Relaxed structures from a DFT study of interstitial H in amorphous InGaZnO4 of low density (5.24 g/cm³)

They can include metastable forms and reference structures, such as a clean host or a free molecule. Learned potentials proposed many of the starting structures, and made any amorphous part.

A periodic cell (Ga24HIn24O96Zn24, charge +1), relaxed in r2SCAN:
169
Lattice="13.4297 0 0 0 13.4297 0 0 0 13.4297" pbc="T T T"
In 11.49 0.283 0.025
In 7.828 5.218 0.031
O 4.207 2.043 0.065
Zn 4.317 5.921 0.113
O 8.917 9.746 0.212
O 5.438 10.059 0.272
O 7.013 1.821 0.367
O 12.494 2.419 0.757
O 11.412 7.916 0.771
O 9.963 1.57 0.966
Ga 9.595 11.259 1.124
O 1.935 0.054 1.235
O 1.866 2.952 1.418
O 8.579 6.486 1.447
In 9.581 8.235 1.617
O 5.056 12.806 1.637
O 3.502 5.269 1.685
Ga 4.788 10.893 1.7
O 12.464 13.153 1.746
O 8.003 3.881 1.765
In 13.254 8.09 1.782
In 0.507 1.308 2.06
Ga 6.736 2.62 2.06
Ga 3.51 3.47 2.153
O 3.096 10.697 2.237
O 8.534 12.254 2.21
In 11.115 2.835 2.328
O 10.688 10.437 2.355
Zn 9.268 0.535 2.462
O 1.703 7.733 2.557
Zn 2.912 12.628 2.574
O 5.116 2.896 2.835
Zn 12.395 11.519 2.814
Zn 8.859 5.173 2.909
O 6.161 10.72 2.929
O 7.516 1.262 3.047
O 10.768 4.7 3.032
O 0.023 9.854 3.006
In 6.605 12.792 3.053
In 2.368 5.97 3.339
Zn 2.055 9.504 3.292
O 12.074 7.298 3.418
O 8.731 8.542 3.478
O 12.713 2.242 3.639
O 0.416 4.948 3.642
O 1.732 1.543 3.875
O 10.126 1.492 3.927
O 2.928 3.93 3.936
Ga 12.098 5.545 3.998
Zn 9.673 10.239 3.977
Ga 1.128 3.286 4.248
Ga 6.614 9.793 4.398
O 3.165 12.623 4.431
O 12.141 12.613 4.506
O 8.026 5.551 4.621
O 6.224 8.036 4.59
Ga 11.767 0.967 4.687
Ga 7.969 7.365 4.704
In 12.69 8.707 4.797
Zn 8.208 1.347 4.911
Zn 4.632 3.241 4.862
O 3.379 6.556 5.038
O 2.937 9.364 5.145
O 8.12 10.685 5.134
O 6.633 13.18 5.102
Ga 2.653 0.732 5.263
Zn 4.474 8.129 5.41
O 11.014 9.826 5.379
O 6.693 2.594 5.499
Zn 3.649 11.16 5.488
O 4.196 1.571 5.81
O 11.844 5.555 5.838
O 5.492 10.512 5.776
O 0.361 10.21 5.851
O 0.987 3.618 6.044
O 0.574 7.532 6.012
In 7.52 4.301 6.24
In 12.188 11.486 6.246
O 8.695 7.918 6.288
Ga 6.864 11.697 6.262
Ga 5.872 1.061 6.43
O 11.809 1.389 6.496
Ga 1.629 9.033 6.456
O 4.78 4.429 6.572
O 1.5 0.687 6.687
O 8.54 0.755 6.711
In 0.322 5.524 6.72
Ga 3.571 5.816 6.682
In 9.469 9.824 6.88
O 9.382 3.704 6.959
Zn 10.009 1.925 7.184
In 0.165 2.241 7.315
Zn 10.934 4.68 7.331
O 10.396 11.675 7.338
O 4.545 7.391 7.359
O 3.075 11.653 7.383
O 5.902 12.818 7.475
O 7.182 5.626 7.807
O 2.131 5.705 7.81
O 7.827 10.938 7.8
O 12.679 4.06 8.121
In 8.88 6.913 8.074
O 13.006 11.918 8.098
O 5.884 1.88 8.186
Zn 4.923 3.524 8.232
O 2.097 8.925 8.209
Ga 4.662 11.715 8.21
In 1.448 12.688 8.207
In 8.905 12.806 8.201
Ga 5.976 6.887 8.36
O 10.05 8.652 8.535
Zn 11.967 13.404 8.553
O 10.336 0.824 8.92
Zn 1.366 7.242 8.854
O 0.151 1.073 9.037
O 5.242 10.184 8.983
O 13.006 6.685 9.053
O 7.348 8.003 9.055
O 10.223 5.742 9.152
In 3.789 8.694 9.395
Ga 6.105 0.814 9.633
In 7.255 10.034 9.649
H 3.74 0.108 9.67
In 11.347 7.709 9.726
O 4.478 12.914 9.776
O 7.547 13.139 9.783
O 4.472 4.027 9.944
O 5.14 6.983 10.034
In 12.638 4.848 10.052
O 1.829 12.629 10.299
O 2.472 7.251 10.442
Zn 3.629 5.667 10.456
Zn 10.553 1.695 10.59
O 11.035 3.592 10.782
O 8.803 11.001 10.785
Zn 0.604 0.793 10.871
Zn 6.931 7.218 10.973
Ga 9.822 5.066 11.097
O 3.527 10.049 11.186
Ga 3.232 11.858 11.151
O 5.83 1.526 11.27
O 11.409 6.218 11.45
O 11.485 8.966 11.398
Ga 8.366 12.734 11.438
O 6.464 9.088 11.512
O 8.414 6.218 11.566
O 12.175 1.04 11.653
O 9.21 0.919 11.805
O 0.15 4.239 11.766
In 4.94 3.336 11.891
Zn 10.194 10.251 11.929
O 1.707 1.694 12.12
O 3.25 4.778 12.218
Zn 2.027 7.564 12.3
Ga 4.723 9.141 12.326
Zn 12.251 2.975 12.359
O 9.058 3.823 12.467
Ga 12.038 7.597 12.537
O 3.787 12.81 12.57
O 7.097 12.293 12.665
In 1.711 3.651 12.917
O 5.886 4.963 12.863
O 3.84 7.683 12.91
Zn 7.203 10.35 12.957
O 10.37 11.967 13.031
In 5.664 0.329 13.136
Ga 8.689 2.144 13.116
O 0.364 7.645 13.121
Ga 2.811 0.82 13.277

A periodic cell (Ga24HIn24O96Zn24, charge +1), relaxed in HSE06:
169
Lattice="13.4297 0 0 0 13.4297 0 0 0 13.4297" pbc="T T T"
In 11.513 0.274 0.045
O 4.226 2.019 0.021
In 7.803 5.191 0.014
Zn 4.305 5.92 0.12
O 8.912 9.763 0.228
O 5.455 10.036 0.28
O 7.027 1.79 0.382
O 12.515 2.435 0.779
O 11.39 7.926 0.785
O 9.991 1.585 0.952
Ga 9.607 11.265 1.139
O 1.955 0.077 1.248
O 1.895 2.957 1.397
O 8.557 6.468 1.408
In 9.533 8.212 1.572
O 5.077 12.796 1.636
O 3.506 5.295 1.713
Ga 4.814 10.889 1.698
O 12.503 13.168 1.747
O 7.969 3.884 1.754
In 13.234 8.106 1.788
In 0.527 1.325 2.063
Ga 6.721 2.615 2.055
O 8.517 12.3 2.147
Ga 3.501 3.503 2.175
O 3.125 10.686 2.235
In 11.142 2.829 2.339
Zn 9.253 0.575 2.442
O 10.689 10.489 2.388
O 1.679 7.728 2.548
Zn 2.92 12.607 2.571
O 5.106 2.912 2.825
Zn 12.397 11.535 2.83
Zn 8.855 5.165 2.885
O 6.178 10.725 2.934
O 10.772 4.688 3.028
O 0.02 9.85 3.012
In 6.624 12.792 3.042
O 7.505 1.272 3.057
In 2.347 5.981 3.338
Zn 2.059 9.497 3.274
O 12.101 7.292 3.429
O 8.771 8.493 3.462
O 12.719 2.233 3.645
O 0.413 4.942 3.643
O 10.141 1.486 3.919
O 1.726 1.558 3.886
O 2.915 3.944 3.944
Ga 12.096 5.54 3.996
Zn 9.69 10.176 3.992
Ga 1.125 3.293 4.262
Ga 6.602 9.802 4.408
O 3.103 12.607 4.44
O 12.153 12.615 4.537
O 8.04 5.55 4.615
O 6.238 8.043 4.583
Ga 11.773 0.966 4.697
Ga 7.977 7.364 4.706
In 12.696 8.698 4.802
Zn 8.208 1.339 4.915
Zn 4.625 3.249 4.869
O 3.358 6.551 5.031
O 2.931 9.355 5.145
O 8.123 10.658 5.139
O 6.657 13.174 5.093
Ga 2.647 0.733 5.262
Zn 4.472 8.109 5.39
O 11.023 9.8 5.404
O 6.713 2.601 5.531
Zn 3.631 11.156 5.5
O 4.214 1.55 5.761
O 11.854 5.543 5.836
O 5.489 10.528 5.769
O 0.351 10.188 5.863
O 0.562 7.526 6.026
O 0.973 3.622 6.053
In 7.573 4.299 6.232
O 8.705 7.912 6.29
In 12.189 11.464 6.252
Ga 6.872 11.694 6.257
Ga 5.869 1.057 6.42
O 11.83 1.406 6.501
Ga 1.628 9.018 6.456
O 4.727 4.415 6.583
O 1.545 0.728 6.726
O 8.58 0.734 6.701
In 0.321 5.521 6.716
Ga 3.553 5.818 6.677
In 9.473 9.814 6.893
O 9.406 3.704 6.974
Zn 10.023 1.919 7.197
In 0.175 2.253 7.331
Zn 10.954 4.688 7.349
O 4.551 7.375 7.331
O 10.408 11.646 7.358
O 3.078 11.659 7.399
O 5.898 12.811 7.454
O 7.186 5.636 7.772
O 2.113 5.718 7.802
O 7.834 10.941 7.801
O 12.698 4.078 8.146
In 8.873 6.919 8.076
O 13.027 11.941 8.07
O 5.851 1.864 8.177
Zn 4.887 3.504 8.234
O 2.113 8.911 8.203
Ga 4.671 11.714 8.207
In 1.458 12.7 8.203
In 8.926 12.799 8.189
Ga 5.973 6.883 8.336
O 10.046 8.641 8.539
Zn 11.985 13.418 8.543
O 10.343 0.811 8.93
Zn 1.358 7.243 8.866
O 0.153 1.087 9.042
O 7.339 8.001 9.043
O 5.237 10.179 8.982
O 12.999 6.702 9.12
O 10.213 5.759 9.154
In 3.784 8.695 9.402
Ga 6.105 0.823 9.627
In 7.247 10.025 9.636
H 3.748 0.095 9.659
In 11.331 7.709 9.742
O 7.555 13.162 9.745
O 4.486 12.91 9.773
O 4.451 4.022 9.949
O 5.131 6.985 10.002
In 12.627 4.857 10.075
O 1.838 12.628 10.286
O 2.473 7.267 10.449
Zn 3.627 5.673 10.473
Zn 10.549 1.688 10.603
O 11.026 3.601 10.79
O 8.773 11.005 10.793
Zn 0.601 0.792 10.874
Zn 6.921 7.221 10.957
Ga 9.813 5.067 11.104
Ga 3.232 11.858 11.149
O 3.537 10.053 11.187
O 5.851 1.537 11.259
O 11.463 8.968 11.4
Ga 8.325 12.749 11.404
O 11.383 6.228 11.471
O 6.455 9.087 11.499
O 8.383 6.189 11.554
O 12.169 1.046 11.68
O 9.198 0.901 11.805
O 0.145 4.237 11.771
In 4.933 3.331 11.877
Zn 10.206 10.293 11.925
O 1.705 1.689 12.124
O 3.243 4.767 12.227
Zn 2.011 7.604 12.303
Ga 4.724 9.141 12.333
Zn 12.247 2.979 12.376
O 9.037 3.809 12.459
Ga 12.017 7.613 12.549
O 7.057 12.294 12.616
O 3.783 12.807 12.563
In 1.709 3.639 12.902
O 5.867 4.947 12.859
O 3.833 7.687 12.905
Zn 7.206 10.359 12.934
In 5.66 0.334 13.126
Ga 8.69 2.131 13.114
O 0.341 7.686 13.128
O 10.424 11.954 13.063
Ga 2.816 0.818 13.274

A periodic cell (Ga24HIn24O96Zn24, charge -1), relaxed in r2SCAN:
169
Lattice="13.4297 0 0 0 13.4297 0 0 0 13.4297" pbc="T T T"
O 5.931 4.911 0.005
In 7.934 5.238 0.123
Zn 4.338 5.979 0.1
O 4.127 2.17 0.248
O 8.934 9.718 0.23
O 5.408 10.099 0.204
O 6.926 1.96 0.254
O 12.384 2.365 0.714
O 11.454 7.906 0.764
O 9.895 1.483 0.948
Ga 9.636 11.221 1.123
O 1.913 0.042 1.237
O 1.763 2.94 1.338
O 3.298 5.199 1.493
O 8.649 6.486 1.551
O 5.069 12.776 1.64
In 9.661 8.237 1.679
Ga 4.757 10.866 1.667
O 12.437 13.13 1.73
O 8.221 3.769 1.812
In 13.306 8.076 1.761
In 0.455 1.315 1.994
Ga 6.787 2.66 2.04
Ga 3.53 3.382 1.955
O 3.073 10.649 2.217
In 11.008 2.813 2.286
O 8.583 12.152 2.293
O 10.708 10.377 2.369
Zn 9.253 0.47 2.47
O 1.729 7.681 2.587
Zn 2.78 12.545 2.591
O 5.182 3.043 2.79
Zn 12.403 11.512 2.816
O 6.145 10.649 2.883
O 7.479 1.205 2.963
O 10.796 4.698 2.987
Zn 8.893 5.155 2.986
O 0.052 9.848 2.977
In 6.612 12.717 3.051
In 2.426 5.902 3.345
Zn 2.084 9.448 3.324
O 12.049 7.313 3.37
O 8.72 8.536 3.502
O 12.664 2.258 3.573
O 0.429 4.968 3.672
O 2.899 3.833 3.77
O 1.643 1.469 3.854
O 10.105 1.471 3.9
Ga 12.103 5.555 3.942
Zn 9.622 10.274 3.97
Ga 1.106 3.245 4.171
Ga 6.558 9.759 4.396
O 3.051 12.539 4.441
O 12.119 12.611 4.506
O 7.992 5.534 4.637
O 6.192 7.998 4.607
Ga 11.764 0.978 4.658
Zn 4.594 3.26 4.74
Ga 7.947 7.356 4.72
In 12.648 8.743 4.747
Zn 8.201 1.245 4.902
O 3.351 6.418 5.147
O 8.084 10.641 5.134
O 6.65 13.146 5.07
Ga 2.612 0.699 5.231
O 2.937 9.3 5.155
O 10.987 9.855 5.363
Zn 4.447 8.004 5.497
Zn 3.617 11.117 5.535
O 4.193 1.54 5.638
O 6.787 2.439 5.585
O 5.474 10.525 5.733
O 11.817 5.53 5.775
O 0.341 10.222 5.819
O 0.496 7.551 5.941
O 0.995 3.569 5.972
In 7.409 4.277 6.224
O 4.964 4.381 6.324
O 8.728 7.866 6.291
In 12.185 11.504 6.273
Ga 6.858 11.681 6.258
Ga 5.783 1.023 6.419
Ga 1.582 9.008 6.432
O 11.828 1.429 6.455
O 8.717 0.566 6.628
In 0.334 5.505 6.552
O 1.559 0.71 6.726
O 9.34 3.674 6.928
Ga 3.668 5.704 6.875
In 9.468 9.784 6.886
Zn 9.996 1.894 7.154
Zn 10.929 4.598 7.233
In 0.183 2.249 7.304
O 4.558 7.407 7.441
O 3.083 11.603 7.403
O 5.87 12.804 7.423
O 10.443 11.573 7.453
O 2.009 5.697 7.723
O 7.828 10.928 7.787
O 7.159 5.531 7.862
O 12.659 4.078 8.067
In 8.782 6.857 8.093
O 13.075 12.004 8.064
O 5.671 1.794 8.246
Zn 5.104 3.525 8.153
O 2.033 8.897 8.179
Ga 4.672 11.687 8.262
In 1.543 12.731 8.267
In 8.936 12.758 8.253
Zn 12.026 0.015 8.595
Ga 5.795 6.585 8.587
O 9.926 8.634 8.595
O 4.435 5.128 8.769
Zn 1.338 7.194 8.822
O 5.292 10.075 8.837
O 10.365 0.823 8.921
O 0.18 1.146 9.061
O 12.959 6.719 9.099
O 7.277 7.875 9.108
O 10.154 5.742 9.228
In 3.776 8.71 9.313
In 7.26 9.942 9.589
Ga 5.85 0.651 9.694
In 11.267 7.68 9.735
O 4.547 12.706 9.799
O 7.517 13.248 9.75
In 12.655 4.85 10.018
O 5.144 7.141 10.31
O 2.443 7.281 10.412
O 1.745 12.554 10.356
Zn 3.7 5.746 10.469
Zn 10.585 1.713 10.583
H 6.056 3.983 10.649
O 8.807 11.06 10.705
O 11.086 3.597 10.806
Zn 0.648 0.729 10.886
Zn 7.015 7.278 11.035
Ga 3.343 11.98 11.049
Ga 9.842 5.076 11.12
O 3.572 10.096 11.112
O 5.641 1.338 11.366
O 11.436 8.97 11.383
Ga 8.309 12.772 11.368
O 11.433 6.206 11.489
O 6.555 9.171 11.526
O 12.206 1.017 11.631
O 0.269 4.228 11.695
O 8.45 6.247 11.687
O 9.227 0.917 11.785
Zn 10.159 10.284 11.881
O 3.517 4.625 12.006
O 1.74 1.687 12.114
In 5.339 3.313 12.144
Zn 2.042 7.694 12.239
Ga 4.749 9.157 12.22
Zn 12.384 2.961 12.321
O 9.069 3.822 12.465
Ga 12.053 7.629 12.517
O 3.77 12.812 12.619
In 1.89 3.67 12.822
O 7.214 12.315 12.753
O 3.841 7.73 12.918
Zn 7.223 10.359 12.998
Ga 8.685 2.137 13.09
O 0.388 7.731 13.088
O 10.427 11.923 13.051
In 5.667 0.235 13.18
Ga 2.82 0.833 13.304
In 11.473 0.282 13.425

A periodic cell (Ga24HIn24O96Zn24, charge -1), relaxed in HSE06:
169
Lattice="13.4297 0 0 0 13.4297 0 0 0 13.4297" pbc="T T T"
In 11.502 0.275 0.012
In 7.883 5.219 0.146
Zn 4.321 5.988 0.099
O 4.162 2.153 0.212
O 5.422 10.062 0.228
O 6.952 1.909 0.294
O 8.926 9.737 0.254
O 12.424 2.376 0.715
O 11.439 7.961 0.794
O 9.933 1.514 0.93
Ga 9.639 11.235 1.139
O 1.945 0.073 1.243
O 1.803 2.956 1.284
O 3.346 5.24 1.543
O 8.627 6.472 1.548
In 9.609 8.223 1.64
O 5.093 12.764 1.638
Ga 4.786 10.86 1.675
O 12.483 13.15 1.729
O 8.166 3.783 1.821
In 13.308 8.119 1.766
In 0.489 1.335 1.987
Ga 6.768 2.644 2.047
Ga 3.531 3.42 1.952
O 3.102 10.65 2.222
O 8.552 12.221 2.211
In 11.062 2.802 2.284
Zn 9.234 0.526 2.445
O 10.702 10.445 2.407
O 1.722 7.69 2.59
Zn 2.805 12.541 2.583
O 5.162 3.026 2.783
Zn 12.398 11.538 2.838
O 6.164 10.653 2.895
O 7.47 1.22 3.003
O 10.816 4.688 2.952
Zn 8.903 5.14 2.981
O 0.054 9.861 2.994
In 6.629 12.719 3.046
In 2.432 5.922 3.345
Zn 2.096 9.452 3.32
O 12.103 7.318 3.365
O 8.769 8.488 3.504
O 12.689 2.25 3.57
O 0.453 4.952 3.609
O 2.897 3.848 3.764
O 1.657 1.486 3.851
O 10.131 1.479 3.879
Ga 12.145 5.553 3.871
Zn 9.648 10.21 4
Ga 1.119 3.255 4.17
Ga 6.559 9.759 4.405
O 3.02 12.535 4.447
O 12.128 12.62 4.548
O 6.213 7.997 4.604
Ga 11.771 0.985 4.662
Zn 4.567 3.261 4.737
O 8.015 5.523 4.651
Ga 7.962 7.345 4.735
In 12.664 8.737 4.753
Zn 8.195 1.224 4.921
O 3.349 6.418 5.146
O 8.091 10.612 5.14
O 6.655 13.127 5.065
Ga 2.611 0.7 5.225
O 2.934 9.299 5.166
O 11.002 9.818 5.396
Zn 4.455 7.997 5.492
Zn 3.615 11.119 5.542
O 4.201 1.528 5.617
O 6.813 2.422 5.653
O 11.873 5.513 5.699
O 5.477 10.524 5.731
O 0.331 10.204 5.844
O 0.991 3.584 5.965
O 0.495 7.547 5.952
In 7.417 4.276 6.227
O 4.952 4.378 6.319
O 8.734 7.842 6.313
In 12.18 11.479 6.288
Ga 6.868 11.67 6.253
Ga 5.771 1.013 6.425
O 11.834 1.502 6.439
Ga 1.584 8.999 6.44
In 0.351 5.513 6.549
O 8.776 0.493 6.603
O 1.588 0.741 6.742
O 9.341 3.648 6.932
Ga 3.667 5.713 6.878
In 9.477 9.753 6.909
Zn 10.99 4.463 7.006
Zn 9.983 1.855 7.179
In 0.199 2.26 7.3
O 4.569 7.399 7.431
O 3.089 11.618 7.411
O 5.873 12.792 7.409
O 10.456 11.526 7.484
O 2.006 5.713 7.724
O 7.832 10.91 7.788
O 7.162 5.532 7.852
O 12.648 4.091 8.035
O 13.089 12.038 8.041
Zn 5.075 3.516 8.136
In 8.786 6.842 8.12
O 5.625 1.777 8.248
O 2.041 8.881 8.182
Ga 4.679 11.69 8.265
In 1.552 12.741 8.253
In 8.953 12.722 8.251
Zn 12.044 0.033 8.615
Ga 5.793 6.579 8.578
O 9.947 8.604 8.59
O 4.428 5.13 8.759
Zn 1.309 7.194 8.847
O 5.278 10.074 8.843
O 10.363 0.798 8.931
O 0.18 1.175 9.056
O 7.281 7.869 9.117
O 12.933 6.717 9.16
In 3.771 8.706 9.321
O 10.096 5.794 9.356
In 7.243 9.931 9.583
Ga 5.853 0.654 9.695
O 7.525 13.258 9.715
In 11.24 7.669 9.787
O 4.559 12.705 9.8
In 12.57 4.838 9.995
O 5.134 7.146 10.286
O 1.754 12.56 10.333
O 2.436 7.297 10.418
Zn 3.686 5.752 10.458
Zn 10.556 1.704 10.596
H 5.962 3.972 10.606
O 8.79 11.063 10.703
O 11.044 3.598 10.829
Zn 0.645 0.729 10.878
Zn 6.998 7.287 11.043
Ga 3.344 11.988 11.042
O 3.57 10.106 11.116
Ga 9.807 5.106 11.18
Ga 8.274 12.78 11.342
O 5.687 1.343 11.366
O 11.421 8.971 11.403
O 6.534 9.183 11.514
O 12.194 1.007 11.641
O 0.245 4.195 11.631
O 11.415 6.203 11.568
O 9.198 0.909 11.786
O 8.402 6.258 11.756
Zn 10.175 10.327 11.877
O 3.473 4.635 12.006
O 1.759 1.674 12.092
In 5.29 3.313 12.116
Zn 2.023 7.729 12.239
Ga 4.74 9.171 12.229
Zn 12.351 2.966 12.315
O 9.025 3.825 12.477
Ga 12.034 7.643 12.553
O 3.777 12.823 12.606
O 7.174 12.307 12.705
In 1.851 3.65 12.76
O 3.831 7.74 12.905
Zn 7.22 10.363 12.983
Ga 8.681 2.131 13.092
O 0.371 7.768 13.108
O 10.465 11.922 13.078
In 5.669 0.244 13.177
Ga 2.837 0.844 13.296
O 5.898 4.894 13.393

A periodic cell (Ga24HIn24O96Zn24, charge -1), relaxed in r2SCAN:
169
Lattice="13.4297 0 0 0 13.4297 0 0 0 13.4297" pbc="T T T"
In 11.539 0.242 0.026
O 4.175 2.008 0.147
In 7.788 5.191 0.121
Zn 4.286 5.953 0.115
O 8.888 9.736 0.24
O 5.389 10.067 0.232
O 6.984 1.816 0.312
O 12.502 2.373 0.723
O 11.401 7.998 0.828
O 9.96 1.529 0.913
Ga 9.633 11.222 1.142
O 1.921 0.04 1.289
O 1.85 2.955 1.395
O 8.535 6.445 1.551
In 9.532 8.194 1.621
O 3.517 5.285 1.693
Ga 4.753 10.859 1.686
O 5.035 12.772 1.652
O 8.043 3.814 1.8
In 13.258 8.159 1.821
O 12.454 13.155 1.796
Ga 6.746 2.572 2.027
In 0.503 1.314 2.098
Ga 3.502 3.469 2.108
O 8.542 12.221 2.194
In 11.102 2.804 2.264
O 3.084 10.684 2.289
Zn 9.242 0.517 2.407
O 10.698 10.447 2.417
O 1.712 7.749 2.573
Zn 2.936 12.627 2.608
O 5.131 2.905 2.776
O 6.199 10.644 2.824
O 10.806 4.698 2.912
Zn 12.352 11.567 2.926
O 7.48 1.196 3
Zn 8.881 5.099 2.975
In 6.611 12.716 3.045
O 0.012 9.891 3.104
In 2.405 5.978 3.358
O 12.113 7.288 3.421
Zn 2.044 9.498 3.362
O 0.488 4.9 3.516
O 8.675 8.511 3.48
O 12.672 2.241 3.625
O 1.755 1.534 3.894
O 10.055 1.506 3.885
O 2.981 3.912 3.912
Ga 12.184 5.5 3.869
Zn 9.622 10.216 3.985
Ga 1.187 3.285 4.28
Ga 6.599 9.7 4.297
O 6.145 7.957 4.495
O 3.261 12.634 4.458
O 7.933 5.48 4.608
O 12.044 12.702 4.611
Zn 4.745 3.218 4.748
Ga 7.882 7.293 4.671
Ga 11.691 1.072 4.751
In 12.624 8.709 4.846
Zn 8.263 1.352 4.869
O 3.378 6.584 5.073
O 8.06 10.574 5.128
O 6.718 13.074 5.07
O 2.84 9.368 5.212
Ga 2.742 0.749 5.273
O 6.765 2.551 5.44
O 10.945 9.808 5.375
Zn 4.459 8.188 5.483
Zn 3.593 11.154 5.573
O 11.893 5.347 5.671
O 5.427 10.385 5.652
O 4.313 1.599 5.831
O 1.015 3.648 6.035
O 0.5 7.513 6.022
O 0.234 10.188 6.016
Ga 6.778 11.562 6.245
In 7.34 4.311 6.288
O 8.544 7.804 6.294
In 12.081 11.503 6.333
O 11.462 1.799 6.435
Ga 6.08 0.98 6.471
O 4.858 4.373 6.478
Ga 1.545 9.01 6.522
O 1.686 0.771 6.743
Zn 11.34 3.816 6.696
In 0.301 5.517 6.717
Ga 3.656 5.774 6.684
O 8.242 0.778 6.813
In 9.379 9.686 6.875
O 9.35 3.913 6.976
O 10.274 11.536 7.339
O 4.611 7.348 7.381
O 2.984 11.537 7.449
O 5.772 12.691 7.358
Zn 9.508 2.102 7.451
Zn 4.185 2.851 7.644
O 2.17 5.693 7.78
O 7.772 10.885 7.787
In 1.558 2.675 7.863
O 7.184 5.599 7.879
O 12.877 12.481 7.923
In 9.014 6.652 7.972
Zn 12.178 0.855 8.059
O 12.821 4.068 8.076
O 5.749 1.809 8.186
O 10.271 8.381 8.245
O 2.028 8.823 8.25
In 1.434 12.768 8.22
In 8.921 12.767 8.213
Ga 4.584 11.68 8.293
Ga 6.069 6.936 8.403
O 10.297 0.921 8.819
O 5.236 10.036 8.817
Zn 1.354 7.117 8.916
O 0.333 1.403 9.052
O 7.514 7.963 9.094
O 12.99 6.685 9.235
In 3.75 8.684 9.381
O 10.138 5.779 9.472
Ga 5.854 0.698 9.634
In 7.195 10.007 9.62
H 3.677 3.489 9.729
O 7.477 13.188 9.71
In 11.265 7.642 9.817
O 4.546 12.731 9.812
O 4.473 3.996 9.979
In 12.49 4.771 9.974
O 5.212 6.988 10.074
O 1.688 12.549 10.307
O 2.503 7.237 10.476
Zn 10.575 1.602 10.562
Zn 3.739 5.731 10.574
O 8.776 11.025 10.738
Zn 0.594 0.753 10.836
O 10.984 3.526 10.853
Zn 7.028 7.266 10.998
Ga 3.284 11.998 11.011
O 3.532 10.108 11.109
Ga 9.801 5.085 11.246
O 5.743 1.476 11.288
Ga 8.247 12.752 11.343
O 11.389 8.936 11.435
O 6.459 9.131 11.497
O 12.176 0.982 11.637
O 0.145 4.189 11.669
O 11.402 6.145 11.665
O 9.191 0.862 11.768
O 8.401 6.276 11.789
Zn 10.157 10.293 11.917
In 4.955 3.273 12.011
O 1.684 1.659 12.137
O 3.257 4.733 12.243
Zn 12.26 2.937 12.316
Zn 1.994 7.617 12.304
Ga 4.682 9.191 12.254
O 8.974 3.806 12.484
Ga 12.006 7.598 12.601
O 3.736 12.791 12.586
O 7.082 12.287 12.661
In 1.657 3.628 12.88
O 5.849 4.915 12.948
O 3.831 7.709 12.88
Zn 7.181 10.352 12.977
In 5.615 0.281 13.139
Ga 8.676 2.094 13.062
O 10.463 11.902 13.079
O 0.348 7.734 13.153
Ga 2.771 0.787 13.301
